Relaxed surfaces of ThAs (Fm-3m)

Miller indices refer to the conventional cell with roughly a = 6.0 Å. A slab's termination, or an adsorbate's site, needn't be the most stable one. Unless it was free, the lattice is the bulk crystal's, which may come from another functional.

A (100) slab (3 As and 3 Th atoms), relaxed in RPBE:
6
Lattice="4.2737 0 0 0 4.2737 0 0 0 21.6639" pbc="T T F"
As 2.137 2.137 7.653
Th 0 0 7.977
As 0 0 10.832
Th 2.137 2.137 10.832
Th 0 0 13.687
As 2.137 2.137 14.011

A (100) slab with O added as an adsorbate (6 As, 1 O and 6 Th atoms), relaxed in RPBE with the first 8 atoms held:
13
Lattice="4.2737 4.2737 0 -4.2737 4.2737 0 0 0 21.6639" pbc="T T F"
As -2.137 2.137 6.403
As 2.137 2.137 6.403
Th 0 0 6.727
Th 0 4.274 6.727
As 0 0 9.582
Th -2.137 2.137 9.582
Th 2.137 2.137 9.582
As 0 4.274 9.582
As -1.744 6.411 12.475
As 1.743 6.411 12.475
Th 0 0.317 12.642
Th 0 3.957 12.642
O 0 2.137 13.85

A (100) slab (6 As and 6 Th atoms), relaxed in RPBE with the first 8 atoms held:
12
Lattice="4.2737 4.2737 0 -4.2737 4.2737 0 0 0 21.6639" pbc="T T F"
As -2.137 2.137 6.403
As 2.137 2.137 6.403
Th 0 0 6.727
Th 0 4.274 6.727
As 0 0 9.582
Th -2.137 2.137 9.582
Th 2.137 2.137 9.582
As 0 4.274 9.582
Th 0 0 12.439
Th 0 4.273 12.439
As -2.137 2.137 12.753
As 2.136 2.137 12.752
